Relaxed structures from a DFT study of Ag on Nb's site at the 1/2⟨111⟩ edge dislocation in Nb (Im-3m)

They can include metastable forms and reference structures, such as a clean host or a free molecule. Learned potentials proposed many of the starting structures, and made any amorphous part.

The defect in the dipole's cell (AgNb413), relaxed in PBEsol with the first 231 atoms held:
414
Lattice="32.6508 0 0 0.5205 27.8185 -2.6723 0 0 8.0168" pbc="T T T"
Nb 3.41 17.716 -1.375
Nb 6.192 17.789 -1.361
Nb 11.879 22.409 -1.353
Nb 11.954 26.943 -1.353
Nb 9.033 27.004 -1.351
Nb 8.995 17.804 -1.336
Nb 11.789 17.762 -1.32
Nb 6.155 22.422 -1.344
Nb 9.017 22.437 -1.348
Nb 3.171 26.859 -1.346
Nb 6.121 26.969 -1.348
Nb 3.302 5.685 -0.053
Nb 6.39 5.885 -0.086
Nb 15.481 1.141 0.003
Nb 3.584 1.307 -0.032
Nb 12.477 1.31 0.004
Nb 6.557 1.438 -0.029
Nb 9.505 1.443 -0.002
Nb 21.5 5.403 -0.008
Nb 27.224 5.407 -0.016
Nb 18.624 5.462 0.002
Nb 30.104 5.469 -0.021
Nb 0.351 5.561 -0.037
Nb 15.724 5.557 0.021
Nb 12.765 5.692 0.037
Nb 21.573 10.046 -0.038
Nb 24.371 10.016 -0.019
Nb 27.172 10.042 0.006
Nb 18.805 10.137 -0.041
Nb 29.946 10.129 0.016
Nb 16.091 10.279 -0.03
Nb 32.67 10.267 0.012
Nb 2.693 10.448 0
Nb 13.425 10.468 -0.014
Nb 5.356 10.669 -0.003
Nb 10.761 10.688 -0.009
Nb 8.059 10.792 -0.005
Nb 2.559 15.285 -0.034
Nb 13.566 15.306 0.016
Nb 5.293 15.411 -0.029
Nb 10.831 15.423 0.014
Nb 8.061 15.461 -0.008
Nb 5.227 20.105 -0.019
Nb 8.063 20.132 -0.009
Nb 10.899 20.116 -0.001
Nb 13.72 20.061 -0.001
Nb 13.863 24.626 -0.031
Nb 5.172 24.683 -0.001
Nb 8.065 24.728 -0.011
Nb 10.952 24.707 -0.021
Nb 9.659 5.895 0.06
Nb 4.67 8.166 1.25
Nb 7.227 8.385 1.241
Nb 17.57 3.249 1.349
Nb 32.135 3.3 1.299
Nb 2.482 3.455 1.286
Nb 5.515 3.633 1.29
Nb 8.533 3.694 1.328
Nb 20.587 7.726 1.312
Nb 23.418 7.691 1.316
Nb 26.255 7.699 1.328
Nb 29.085 7.746 1.334
Nb 17.778 7.8 1.318
Nb 31.895 7.833 1.331
Nb 15.009 7.916 1.344
Nb 2.006 7.959 1.305
Nb 17.977 12.588 1.302
Nb 31.684 12.628 1.341
Nb 1.711 12.812 1.332
Nb 15.299 12.77 1.318
Nb 4.395 12.996 1.317
Nb 12.624 12.958 1.338
Nb 7.131 13.103 1.322
Nb 9.905 13.091 1.343
Nb 4.333 17.747 1.3
Nb 7.125 17.8 1.319
Nb 9.928 17.796 1.343
Nb 4.239 22.39 1.33
Nb 7.11 22.431 1.327
Nb 9.97 22.432 1.323
Nb 12.837 22.391 1.317
Nb 4.16 26.903 1.324
Nb 12.938 26.906 1.319
Nb 7.095 26.991 1.324
Nb 10.002 26.994 1.32
Nb 14.587 3.4 1.363
Nb 11.556 3.588 1.361
Nb 12.324 8.103 1.392
Nb 9.76 8.363 1.449
Nb 12.713 17.734 1.354
Nb 1.583 1.199 2.643
Nb 4.579 1.356 2.639
Nb 7.54 1.46 2.65
Nb 31.067 5.497 2.647
Nb 1.327 5.598 2.631
Nb 4.307 5.744 2.611
Nb 7.445 5.911 2.619
Nb 22.504 10.029 2.639
Nb 19.723 10.1 2.63
Nb 16.988 10.227 2.637
Nb 3.465 15.334 2.638
Nb 6.213 15.436 2.649
Nb 11.918 24.685 2.648
Nb 13.477 1.254 2.675
Nb 10.491 1.409 2.674
Nb 19.585 5.438 2.669
Nb 22.454 5.392 2.662
Nb 28.182 5.424 2.655
Nb 16.697 5.521 2.687
Nb 13.761 5.641 2.702
Nb 10.708 5.841 2.738
Nb 25.306 10.019 2.662
Nb 28.101 10.064 2.683
Nb 30.86 10.171 2.688
Nb 0.913 10.322 2.68
Nb 14.311 10.4 2.653
Nb 3.578 10.52 2.668
Nb 11.655 10.622 2.663
Nb 6.257 10.727 2.669
Nb 8.96 10.781 2.669
Nb 14.467 15.253 2.684
Nb 11.748 15.392 2.689
Nb 8.987 15.458 2.673
Nb 6.172 20.118 2.656
Nb 9.008 20.131 2.667
Nb 11.842 20.102 2.672
Nb 6.139 24.705 2.668
Nb 9.026 24.729 2.659
Nb 5.519 8.267 3.889
Nb 0.478 3.348 3.967
Nb 15.587 3.345 4.031
Nb 3.492 3.516 3.958
Nb 12.568 3.525 4.036
Nb 6.523 3.672 3.973
Nb 9.539 3.677 4.014
Nb 21.529 7.71 3.985
Nb 24.364 7.689 3.992
Nb 27.2 7.711 4.003
Nb 18.711 7.77 3.987
Nb 30.025 7.771 4.008
Nb 0.172 7.871 3.996
Nb 15.926 7.873 4.006
Nb 2.905 8.016 3.965
Nb 13.208 8.029 4.043
Nb 8.07 8.384 3.988
Nb 16.19 12.708 3.986
Nb 32.579 12.689 4.011
Nb 2.602 12.876 4
Nb 13.518 12.897 4.004
Nb 5.299 13.046 3.986
Nb 8.057 13.111 4.001
Nb 10.819 13.059 4.019
Nb 13.632 17.699 4.026
Nb 5.261 17.772 3.977
Nb 8.06 17.805 4
Nb 10.86 17.782 4.021
Nb 5.198 22.408 4.001
Nb 8.063 22.436 3.999
Nb 10.923 22.423 3.994
Nb 5.144 26.94 3.997
Nb 13.928 26.86 3.991
Nb 8.065 27.003 3.995
Nb 10.976 26.972 3.992
Nb 10.613 8.295 4.126
Nb 14.479 1.197 5.348
Nb 2.585 1.254 5.315
Nb 5.571 1.402 5.312
Nb 11.483 1.362 5.349
Nb 8.523 1.462 5.334
Nb 20.543 5.418 5.339
Nb 26.268 5.395 5.329
Nb 29.142 5.445 5.326
Nb 32.032 5.528 5.313
Nb 2.31 5.639 5.299
Nb 5.342 5.82 5.266
Nb 23.437 10.02 5.318
Nb 26.24 10.027 5.343
Nb 20.645 10.069 5.304
Nb 17.893 10.18 5.306
Nb 15.199 10.337 5.321
Nb 1.804 10.383 5.349
Nb 12.541 10.544 5.335
Nb 4.464 10.599 5.34
Nb 9.86 10.743 5.339
Nb 7.158 10.771 5.339
Nb 1.658 15.23 5.313
Nb 4.376 15.377 5.312
Nb 7.136 15.454 5.328
Nb 4.285 20.088 5.324
Nb 7.117 20.128 5.332
Nb 9.954 20.126 5.343
Nb 12.782 20.083 5.344
Nb 4.203 24.656 5.346
Nb 7.102 24.72 5.337
Nb 9.988 24.722 5.328
Nb 12.888 24.658 5.317
Nb 17.661 5.49 5.352
Nb 14.746 5.596 5.37
Nb 11.752 5.76 5.393
Nb 8.58 5.912 5.356
Nb 29.026 10.093 5.359
Nb 31.768 10.217 5.36
Nb 15.363 15.196 5.351
Nb 9.91 15.445 5.353
Nb 12.66 15.353 5.362
Nb 31.147 3.257 6.648
Nb 1.477 3.4 6.634
Nb 4.504 3.579 6.631
Nb 3.794 8.084 6.621
Nb 6.368 8.347 6.551
Nb 16.581 3.294 6.699
Nb 13.58 3.459 6.709
Nb 10.547 3.64 6.699
Nb 7.53 3.692 6.659
Nb 19.647 7.746 6.658
Nb 22.473 7.699 6.658
Nb 25.31 7.691 6.669
Nb 28.143 7.726 6.677
Nb 16.848 7.834 6.669
Nb 30.961 7.8 6.679
Nb 1.093 7.912 6.66
Nb 14.101 7.968 6.701
Nb 8.903 8.386 6.742
Nb 17.082 12.647 6.652
Nb 0.82 12.751 6.68
Nb 14.409 12.833 6.669
Nb 3.497 12.938 6.667
Nb 11.725 13.014 6.689
Nb 6.211 13.083 6.66
Nb 8.982 13.107 6.681
Nb 11.458 8.194 6.768
Nb 23.708 21.918 -1.466
Nb 22.587 17.094 -1.358
Nb 27.984 17.181 -1.351
Nb 19.912 17.308 -1.357
Nb 30.643 17.415 -1.355
Nb 0.673 17.589 -1.371
Nb 20.638 22.085 -1.404
Nb 17.671 22.238 -1.385
Nb 14.76 22.341 -1.365
Nb 26.85 26.431 -1.353
Nb 20.917 26.486 -1.363
Nb 17.924 26.645 -1.363
Nb 14.924 26.809 -1.356
Nb 25.284 17.049 -1.349
Nb 17.253 17.506 -1.339
Nb 14.55 17.659 -1.321
Nb 27.025 21.969 -1.255
Nb 30.085 22.166 -1.3
Nb 33.034 22.283 -1.325
Nb 3.277 22.368 -1.34
Nb 23.893 26.364 -1.345
Nb 29.821 26.545 -1.333
Nb 32.824 26.707 -1.337
Nb 21.861 19.544 -0.147
Nb 19.246 19.815 -0.056
Nb 19.841 24.314 -0.053
Nb 24.355 0.832 -0.012
Nb 21.443 0.861 -0.006
Nb 27.269 0.869 -0.018
Nb 18.481 0.981 -0.003
Nb 30.232 0.99 -0.02
Nb 0.582 1.145 -0.028
Nb 24.361 5.387 -0.013
Nb 24.376 14.717 -0.019
Nb 21.624 14.777 -0.034
Nb 27.137 14.759 0.001
Nb 18.93 14.948 -0.018
Nb 29.843 14.918 -0.008
Nb 16.256 15.135 0
Nb 32.52 15.11 -0.023
Nb 24.392 19.494 -0.049
Nb 29.533 19.777 0.039
Nb 32.26 19.936 -0.004
Nb 2.404 20.041 -0.022
Nb 16.514 19.961 -0.018
Nb 22.864 24.157 -0.041
Nb 25.888 24.199 -0.033
Nb 28.892 24.271 0.023
Nb 16.823 24.495 -0.046
Nb 31.922 24.45 0.02
Nb 2.246 24.589 0.008
Nb 26.947 19.483 0.12
Nb 21.659 21.993 1.248
Nb 20.5 3.145 1.34
Nb 23.395 3.1 1.329
Nb 26.285 3.114 1.316
Nb 29.191 3.185 1.307
Nb 20.69 12.443 1.295
Nb 23.448 12.369 1.309
Nb 26.22 12.379 1.333
Nb 28.974 12.469 1.347
Nb 23.49 17.069 1.311
Nb 26.182 17.085 1.325
Nb 20.798 17.223 1.32
Nb 28.873 17.255 1.32
Nb 18.14 17.444 1.328
Nb 31.536 17.474 1.313
Nb 1.58 17.635 1.298
Nb 15.456 17.612 1.348
Ag 24.883 21.956 1.318
Nb 18.638 22.19 1.279
Nb 1.353 22.315 1.342
Nb 15.72 22.312 1.3
Nb 24.873 26.345 1.324
Nb 21.923 26.421 1.314
Nb 27.824 26.434 1.335
Nb 18.93 26.585 1.309
Nb 30.817 26.595 1.338
Nb 1.173 26.759 1.33
Nb 15.924 26.756 1.315
Nb 28.079 22.017 1.39
Nb 31.09 22.201 1.361
Nb 22.722 19.453 2.519
Nb 22.534 14.742 2.639
Nb 19.823 14.886 2.647
Nb 0.763 15.17 2.645
Nb 20.147 19.751 2.595
Nb 17.436 19.92 2.643
Nb 20.851 24.256 2.619
Nb 17.818 24.44 2.622
Nb 14.842 24.587 2.637
Nb 22.415 0.836 2.667
Nb 25.327 0.833 2.657
Nb 19.473 0.929 2.669
Nb 28.258 0.905 2.659
Nb 31.231 1.039 2.653
Nb 16.483 1.084 2.673
Nb 25.315 5.39 2.657
Nb 25.298 14.719 2.662
Nb 28.045 14.801 2.673
Nb 30.737 14.982 2.659
Nb 17.148 15.074 2.666
Nb 25.272 19.497 2.709
Nb 30.439 19.838 2.693
Nb 0.536 19.975 2.66
Nb 14.655 20.032 2.668
Nb 3.343 20.068 2.651
Nb 23.852 24.187 2.676
Nb 26.876 24.168 2.686
Nb 29.9 24.329 2.696
Nb 32.916 24.503 2.688
Nb 3.227 24.626 2.676
Nb 27.81 19.571 2.779
Nb 22.717 21.949 3.898
Nb 19.644 22.153 3.938
Nb 21.468 3.122 4.007
Nb 24.357 3.094 3.995
Nb 27.248 3.129 3.985
Nb 18.553 3.207 4.016
Nb 30.165 3.215 3.98
Nb 21.605 12.408 3.969
Nb 24.372 12.362 3.99
Nb 27.142 12.4 4.013
Nb 18.876 12.535 3.97
Nb 29.884 12.516 4.02
Nb 24.389 17.041 3.987
Nb 27.084 17.116 3.996
Nb 21.688 17.155 3.99
Nb 29.76 17.339 3.998
Nb 19.03 17.384 3.996
Nb 32.427 17.534 3.98
Nb 16.359 17.563 4.014
Nb 2.49 17.68 3.969
Nb 29.092 22.103 4.043
Nb 32.054 22.248 4.025
Nb 2.314 22.344 4.009
Nb 16.691 22.276 3.965
Nb 13.797 22.367 3.985
Nb 22.895 26.423 4
Nb 25.851 26.368 3.992
Nb 19.927 26.534 3.981
Nb 28.829 26.498 4.011
Nb 16.925 26.7 3.983
Nb 31.824 26.653 4.01
Nb 2.173 26.81 4.001
Nb 26.042 21.924 4.111
Nb 23.576 19.435 5.217
Nb 21.018 19.683 5.232
Nb 23.384 0.83 5.335
Nb 26.295 0.842 5.326
Nb 20.454 0.896 5.335
Nb 29.239 0.939 5.326
Nb 17.481 1.031 5.342
Nb 32.229 1.089 5.321
Nb 23.407 5.388 5.333
Nb 23.452 14.72 5.32
Nb 26.221 14.731 5.339
Nb 20.719 14.827 5.312
Nb 28.949 14.854 5.343
Nb 18.038 15.014 5.333
Nb 31.628 15.049 5.325
Nb 18.348 19.874 5.3
Nb 1.467 20.013 5.326
Nb 15.588 20.001 5.334
Nb 24.869 24.126 5.33
Nb 21.862 24.205 5.297
Nb 18.824 24.387 5.292
Nb 15.829 24.543 5.305
Nb 26.091 19.449 5.45
Nb 28.655 19.712 5.415
Nb 31.342 19.895 5.354
Nb 27.879 24.218 5.365
Nb 30.917 24.399 5.368
Nb 1.26 24.548 5.355
Nb 22.525 12.384 6.646
Nb 19.78 12.485 6.639
Nb 22.431 3.109 6.676
Nb 25.32 3.102 6.663
Nb 19.527 3.177 6.688
Nb 28.217 3.153 6.653
Nb 25.298 12.365 6.67
Nb 28.061 12.429 6.69
Nb 30.786 12.569 6.69

The defect in the dipole's cell (AgNb413), relaxed in PBEsol with the first 231 atoms held:
414
Lattice="32.6508 0 0 0.5205 27.8185 -2.6723 0 0 8.0168" pbc="T T T"
Nb 0.674 17.587 -1.374
Nb 3.41 17.716 -1.375
Nb 6.192 17.789 -1.361
Nb 23.793 21.912 -1.389
Nb 20.648 22.086 -1.402
Nb 17.668 22.239 -1.383
Nb 14.759 22.342 -1.365
Nb 11.879 22.409 -1.353
Nb 17.927 26.644 -1.361
Nb 14.924 26.809 -1.356
Nb 11.954 26.943 -1.353
Nb 9.033 27.004 -1.351
Nb 17.246 17.505 -1.334
Nb 14.547 17.658 -1.321
Nb 8.995 17.804 -1.336
Nb 11.789 17.762 -1.32
Nb 27.051 21.976 -1.275
Nb 30.101 22.166 -1.311
Nb 33.038 22.281 -1.326
Nb 3.279 22.367 -1.34
Nb 6.155 22.422 -1.344
Nb 9.017 22.437 -1.348
Nb 3.171 26.859 -1.346
Nb 6.121 26.969 -1.348
Nb 6.39 5.885 -0.086
Nb 21.847 19.557 -0.133
Nb 19.237 19.814 -0.052
Nb 19.835 24.319 -0.05
Nb 15.481 1.141 0.003
Nb 3.584 1.307 -0.032
Nb 12.477 1.31 0.004
Nb 6.557 1.438 -0.029
Nb 9.505 1.443 -0.002
Nb 12.765 5.692 0.037
Nb 13.425 10.468 -0.014
Nb 5.356 10.669 -0.003
Nb 10.761 10.688 -0.009
Nb 8.059 10.792 -0.005
Nb 16.256 15.135 0.001
Nb 2.559 15.285 -0.034
Nb 13.566 15.306 0.016
Nb 5.293 15.411 -0.029
Nb 10.831 15.423 0.014
Nb 8.061 15.461 -0.008
Nb 24.396 19.438 -0.031
Nb 29.54 19.783 0.025
Nb 32.262 19.936 -0.008
Nb 2.405 20.04 -0.023
Nb 16.51 19.962 -0.017
Nb 5.227 20.105 -0.019
Nb 8.063 20.132 -0.009
Nb 10.899 20.116 -0.001
Nb 13.72 20.061 -0.001
Nb 25.882 24.14 0.009
Nb 22.866 24.154 -0.032
Nb 28.912 24.283 0.028
Nb 16.822 24.494 -0.044
Nb 31.93 24.455 0.021
Nb 2.25 24.59 0.007
Nb 13.863 24.626 -0.031
Nb 5.172 24.683 -0.001
Nb 8.065 24.728 -0.011
Nb 10.952 24.707 -0.021
Nb 9.659 5.895 0.06
Nb 26.941 19.523 0.104
Nb 4.67 8.166 1.25
Nb 7.227 8.385 1.241
Nb 5.515 3.633 1.29
Nb 8.533 3.694 1.328
Nb 4.395 12.996 1.317
Nb 12.624 12.958 1.338
Nb 7.131 13.103 1.322
Nb 9.905 13.091 1.343
Nb 18.135 17.444 1.333
Nb 31.532 17.478 1.306
Nb 1.579 17.634 1.296
Nb 15.454 17.611 1.349
Nb 4.333 17.747 1.3
Nb 7.125 17.8 1.319
Nb 9.928 17.796 1.343
Nb 24.929 21.908 1.348
Nb 21.684 22.006 1.252
Nb 18.651 22.197 1.285
Nb 1.353 22.313 1.34
Nb 15.723 22.312 1.301
Nb 4.239 22.39 1.33
Nb 7.11 22.431 1.327
Nb 9.97 22.432 1.323
Nb 12.837 22.391 1.317
Nb 1.178 26.762 1.334
Nb 15.924 26.755 1.314
Nb 4.16 26.903 1.324
Nb 12.938 26.906 1.319
Nb 7.095 26.991 1.324
Nb 10.002 26.994 1.32
Nb 14.587 3.4 1.363
Nb 11.556 3.588 1.361
Nb 12.324 8.103 1.392
Nb 9.76 8.363 1.449
Nb 12.713 17.734 1.354
Nb 28.094 22.053 1.379
Nb 31.087 22.209 1.356
Nb 22.695 19.476 2.53
Nb 4.579 1.356 2.639
Nb 7.54 1.46 2.65
Nb 4.307 5.744 2.611
Nb 7.445 5.911 2.619
Nb 3.465 15.334 2.638
Nb 6.213 15.436 2.649
Nb 20.125 19.745 2.602
Nb 17.428 19.921 2.644
Nb 3.344 20.066 2.65
Nb 20.848 24.253 2.623
Nb 17.82 24.44 2.623
Nb 14.843 24.587 2.638
Nb 11.918 24.685 2.648
Nb 13.477 1.254 2.675
Nb 10.491 1.409 2.674
Nb 13.761 5.641 2.702
Nb 10.708 5.841 2.738
Nb 11.655 10.622 2.663
Nb 6.257 10.727 2.669
Nb 8.96 10.781 2.669
Nb 14.467 15.253 2.684
Nb 11.748 15.392 2.689
Nb 8.987 15.458 2.673
Nb 25.23 19.433 2.723
Nb 27.786 19.622 2.747
Nb 30.434 19.843 2.684
Nb 0.537 19.975 2.656
Nb 14.654 20.033 2.669
Nb 6.172 20.118 2.656
Nb 9.008 20.131 2.667
Nb 11.842 20.102 2.672
Nb 23.873 24.131 2.653
Nb 26.89 24.174 2.693
Nb 29.923 24.346 2.7
Nb 32.925 24.504 2.688
Nb 3.228 24.626 2.676
Nb 6.139 24.705 2.668
Nb 9.026 24.729 2.659
Nb 5.519 8.267 3.889
Nb 22.733 21.94 3.919
Nb 3.492 3.516 3.958
Nb 12.568 3.525 4.036
Nb 6.523 3.672 3.973
Nb 9.539 3.677 4.014
Nb 13.208 8.029 4.043
Nb 8.07 8.384 3.988
Nb 13.518 12.897 4.004
Nb 5.299 13.046 3.986
Nb 8.057 13.111 4.001
Nb 10.819 13.059 4.019
Nb 19.022 17.378 4
Nb 32.425 17.535 3.974
Nb 16.354 17.561 4.016
Nb 2.492 17.678 3.969
Nb 13.632 17.699 4.026
Nb 5.261 17.772 3.977
Nb 8.06 17.805 4
Nb 10.86 17.782 4.021
Nb 19.643 22.148 3.95
Nb 29.106 22.117 4.04
Nb 32.066 22.247 4.025
Nb 2.317 22.342 4.008
Nb 16.693 22.278 3.967
Nb 5.198 22.408 4.001
Nb 8.063 22.436 3.999
Nb 10.923 22.423 3.994
Nb 13.797 22.369 3.985
Nb 16.925 26.699 3.984
Nb 2.176 26.812 4.002
Nb 5.144 26.94 3.997
Nb 13.928 26.86 3.991
Nb 8.065 27.003 3.995
Nb 10.976 26.972 3.992
Nb 10.613 8.295 4.126
Nb 26.003 21.923 4.066
Nb 23.555 19.439 5.239
Nb 20.999 19.66 5.246
Nb 14.479 1.197 5.348
Nb 2.585 1.254 5.315
Nb 5.571 1.402 5.312
Nb 11.483 1.362 5.349
Nb 8.523 1.462 5.334
Nb 5.342 5.82 5.266
Nb 12.541 10.544 5.335
Nb 4.464 10.599 5.34
Nb 9.86 10.743 5.339
Nb 7.158 10.771 5.339
Nb 1.658 15.23 5.313
Nb 4.376 15.377 5.312
Nb 7.136 15.454 5.328
Nb 18.34 19.873 5.304
Nb 31.343 19.893 5.346
Nb 1.47 20.009 5.324
Nb 15.585 20 5.336
Nb 4.285 20.088 5.324
Nb 7.117 20.128 5.332
Nb 9.954 20.126 5.343
Nb 12.782 20.083 5.344
Nb 24.876 24.126 5.34
Nb 21.859 24.197 5.301
Nb 18.825 24.383 5.294
Nb 15.83 24.543 5.306
Nb 4.203 24.656 5.346
Nb 7.102 24.72 5.337
Nb 9.988 24.722 5.328
Nb 12.888 24.658 5.317
Nb 11.752 5.76 5.393
Nb 8.58 5.912 5.356
Nb 15.363 15.196 5.351
Nb 9.91 15.445 5.353
Nb 12.66 15.353 5.362
Nb 26.088 19.455 5.444
Nb 28.654 19.71 5.388
Nb 27.899 24.223 5.37
Nb 30.93 24.403 5.37
Nb 1.266 24.55 5.356
Nb 4.504 3.579 6.631
Nb 6.368 8.347 6.551
Nb 13.58 3.459 6.709
Nb 10.547 3.64 6.699
Nb 7.53 3.692 6.659
Nb 8.903 8.386 6.742
Nb 14.409 12.833 6.669
Nb 3.497 12.938 6.667
Nb 11.725 13.014 6.689
Nb 6.211 13.083 6.66
Nb 8.982 13.107 6.681
Nb 11.458 8.194 6.768
Nb 25.285 17.039 -1.354
Nb 22.584 17.095 -1.353
Nb 27.982 17.197 -1.356
Nb 30.641 17.414 -1.362
Nb 20.927 26.476 -1.362
Nb 19.908 17.302 -1.35
Nb 23.889 26.364 -1.349
Nb 26.841 26.404 -1.328
Nb 29.823 26.549 -1.329
Nb 32.828 26.71 -1.335
Nb 3.301 5.685 -0.052
Nb 24.354 0.814 -0.008
Nb 21.44 0.86 -0.007
Nb 27.27 0.871 -0.011
Nb 18.483 0.978 -0.004
Nb 30.23 0.996 -0.015
Nb 0.579 1.148 -0.027
Nb 24.348 5.348 0.011
Nb 21.505 5.409 -0.005
Nb 27.209 5.425 -0.022
Nb 18.627 5.461 0.005
Nb 30.088 5.479 -0.021
Nb 0.345 5.559 -0.034
Nb 15.726 5.556 0.02
Nb 21.577 10.049 -0.033
Nb 27.163 10.037 0.002
Nb 18.801 10.138 -0.039
Nb 24.358 10.057 0.005
Nb 29.931 10.127 0.018
Nb 16.089 10.279 -0.029
Nb 32.67 10.268 0.015
Nb 2.695 10.447 0
Nb 24.378 14.709 -0.02
Nb 21.619 14.774 -0.035
Nb 27.142 14.76 -0.002
Nb 18.926 14.947 -0.018
Nb 29.843 14.924 -0.013
Nb 32.518 15.109 -0.025
Nb 20.505 3.148 1.342
Nb 23.39 3.078 1.341
Nb 26.28 3.123 1.311
Nb 17.574 3.249 1.35
Nb 29.192 3.179 1.314
Nb 32.131 3.302 1.301
Nb 2.478 3.455 1.286
Nb 20.599 7.729 1.312
Nb 23.425 7.7 1.285
Nb 17.779 7.798 1.322
Nb 29.082 7.752 1.325
Nb 31.892 7.835 1.335
Nb 15.008 7.915 1.346
Nb 2.006 7.957 1.305
Nb 20.686 12.439 1.296
Nb 23.439 12.386 1.323
Nb 26.22 12.369 1.328
Nb 17.975 12.587 1.302
Nb 31.683 12.625 1.343
Nb 1.71 12.812 1.333
Nb 15.298 12.769 1.319
Nb 23.481 17.048 1.318
Nb 26.184 17.078 1.317
Nb 20.791 17.227 1.321
Nb 28.869 17.274 1.318
Nb 21.92 26.427 1.312
Nb 24.873 26.356 1.334
Nb 27.832 26.45 1.345
Nb 18.93 26.586 1.312
Nb 30.825 26.602 1.343
Nb 26.27 7.705 1.38
Nb 28.983 12.475 1.351
Nb 1.583 1.199 2.644
Nb 31.06 5.5 2.646
Nb 1.324 5.598 2.632
Nb 22.516 10.019 2.645
Nb 19.723 10.099 2.633
Nb 16.988 10.226 2.638
Nb 22.532 14.736 2.64
Nb 19.82 14.883 2.649
Nb 0.76 15.171 2.644
Nb 22.419 0.838 2.667
Nb 25.323 0.822 2.664
Nb 19.475 0.93 2.667
Nb 28.248 0.907 2.661
Nb 31.229 1.04 2.654
Nb 16.483 1.085 2.673
Nb 19.591 5.44 2.672
Nb 22.472 5.405 2.666
Nb 25.314 5.398 2.66
Nb 28.164 5.436 2.655
Nb 16.699 5.521 2.687
Nb 25.306 10.019 2.666
Nb 28.088 10.055 2.684
Nb 30.859 10.17 2.69
Nb 0.913 10.32 2.681
Nb 14.31 10.4 2.654
Nb 3.578 10.521 2.667
Nb 25.303 14.713 2.66
Nb 28.047 14.803 2.67
Nb 30.735 14.986 2.655
Nb 17.147 15.073 2.667
Nb 24.348 7.694 3.948
Nb 21.466 3.115 4.005
Nb 24.359 3.104 4.007
Nb 27.253 3.113 3.977
Nb 18.556 3.21 4.018
Nb 30.159 3.221 3.978
Nb 0.474 3.349 3.967
Nb 15.59 3.345 4.031
Nb 21.53 7.715 4.001
Nb 27.192 7.719 4.042
Nb 18.713 7.771 3.985
Nb 30.011 7.775 4.014
Nb 0.17 7.869 3.995
Nb 15.927 7.872 4.006
Nb 2.906 8.015 3.965
Nb 21.597 12.413 3.968
Nb 24.376 12.352 3.998
Nb 27.152 12.418 4.001
Nb 18.876 12.531 3.971
Nb 29.887 12.515 4.02
Nb 16.19 12.707 3.986
Nb 32.579 12.688 4.012
Nb 2.603 12.875 4
Nb 24.382 17.03 3.989
Nb 27.087 17.128 3.986
Nb 21.682 17.154 3.994
Nb 29.755 17.351 3.987
Nb 22.907 26.389 3.987
Nb 25.856 26.375 4.013
Nb 19.933 26.533 3.981
Nb 28.824 26.499 4.018
Nb 31.824 26.66 4.015
Nb 23.386 0.82 5.34
Nb 26.294 0.84 5.336
Nb 20.462 0.893 5.341
Nb 29.239 0.947 5.335
Nb 17.487 1.032 5.344
Nb 32.23 1.094 5.322
Nb 20.56 5.426 5.34
Nb 23.42 5.402 5.344
Nb 26.279 5.358 5.309
Nb 29.135 5.452 5.328
Nb 32.028 5.528 5.312
Nb 2.308 5.638 5.299
Nb 23.444 10.014 5.329
Nb 20.659 10.067 5.306
Nb 26.249 10.068 5.329
Nb 17.891 10.181 5.305
Nb 15.197 10.337 5.321
Nb 1.806 10.382 5.349
Nb 23.451 14.718 5.32
Nb 26.225 14.729 5.341
Nb 20.717 14.826 5.317
Nb 28.948 14.86 5.339
Nb 18.036 15.01 5.334
Nb 31.627 15.049 5.324
Nb 17.667 5.487 5.35
Nb 14.746 5.596 5.369
Nb 29.02 10.097 5.36
Nb 31.772 10.217 5.361
Nb 31.141 3.26 6.648
Nb 1.473 3.4 6.634
Nb 3.795 8.083 6.621
Nb 22.531 12.374 6.65
Nb 19.78 12.481 6.64
Nb 22.442 3.118 6.676
Nb 25.318 3.105 6.668
Nb 19.535 3.176 6.689
Nb 28.206 3.169 6.661
Nb 16.584 3.294 6.699
Nb 19.625 7.75 6.66
Nb 22.427 7.705 6.666
Ag 25.308 7.699 6.673
Nb 28.186 7.733 6.676
Nb 16.85 7.833 6.669
Nb 30.982 7.805 6.681
Nb 1.091 7.91 6.661
Nb 14.1 7.967 6.701
Nb 25.298 12.362 6.672
Nb 28.057 12.423 6.689
Nb 17.082 12.646 6.653
Nb 30.786 12.568 6.691
Nb 0.82 12.75 6.681
